Relaxed surfaces of CoPSe (Pbca)

Miller indices refer to the conventional cell with roughly a = 5.6 Å, b = 5.7 Å, c = 11.2 Å. A slab's termination, or an adsorbate's site, needn't be the most stable one. Unless it was free, the lattice is the bulk crystal's, which may come from another functional.

A (001) slab (8 Co, 8 P and 8 Se atoms), relaxed in r2SCAN:
24
Lattice="5.5762 0 0 0 5.6595 0 0 0 23.5623" pbc="T T F"
Se 0.673 0.275 7.056
Se 2.115 3.104 7.056
Co 2.811 1.01 7.772
Co 5.553 3.84 7.772
P 4.874 1.767 8.201
P 3.49 4.597 8.201
P 2.057 1.062 9.753
P 0.731 3.892 9.753
Co 0.073 1.88 10.321
Co 2.715 4.71 10.321
Se 3.452 2.496 10.95
Se 4.912 5.326 10.95
Se 0.664 2.496 12.613
Se 2.124 5.326 12.613
Co 2.861 1.88 13.241
Co 5.504 4.71 13.241
P 4.845 1.062 13.81
P 3.519 3.892 13.81
P 2.086 1.767 15.361
P 0.702 4.597 15.361
Co 0.023 1.01 15.79
Co 2.765 3.84 15.79
Se 3.461 0.275 16.506
Se 4.903 3.104 16.506
